Mg2MoC2F (P-6m2)

Mg2MoC2F was built from Mg2MoN2Cl (P-6m2; itself a randomly generated crystal) by replacing Cl by F, then replacing N by C.

We optimised the atoms and lattice with plane-wave PBEsol in VASP, keeping the symmetry. For comparison we relaxed it with the machine-learned potential PET-MAD-S 1.6.

Computing times, on virtual CPUs of a shared server
Method | k-points | One run
PBEsol (VASP) | 15×15×5 | 2.6 min on 1 CPU
r2SCAN (VASP) | 15×15×5 | 3.9 min on 4 CPUs
PET-MAD-S 1.6 | n/a | under 1 s on 1 CPU
One run is the wall time to compute the 6-atom cell from scratch, at fixed geometry with those k-points, plus any analysis of its bands, orbitals and charges, which differs between methods.

A machine-learned potential finds that this structure, once disturbed, distorts and gains at least 37 meV per atom. The density of states is a broadened average over interpolated bands, and can be 20% or more from the value at the Fermi level itself. The formation energy's elemental references include diamond-cubic C.

data_Mg2MoC2F
_symmetry_space_group_name_H-M 'P-6m2'
_symmetry_Int_Tables_number 187
_cell_length_a 3.136
_cell_length_b 3.136
_cell_length_c 8.545
_cell_angle_alpha 90
_cell_angle_beta 90
_cell_angle_gamma 120
loop_
_atom_site_label
_atom_site_fract_x
_atom_site_fract_y
_atom_site_fract_z
C1 0 0 0.3568
Mg1 0.6667 0.3333 0.2198
F1 0.6667 0.3333 0
Mo1 0.3333 0.6667 0.5

At 0 K, PET-MAD-S 1.6 finds almost no stiffness against one strain.

Property | PBEsol | PET-MAD-S 1.6
Formation energy (eV/atom) | −0.636 | −0.844
Volume per atom (Å³) | 12.13 | 12.01
Density of states at E_F (states/eV per atom) | 0.55 | n/a

It has no band gap in PBEsol, and the states at the Fermi level are mainly Mo d and C p.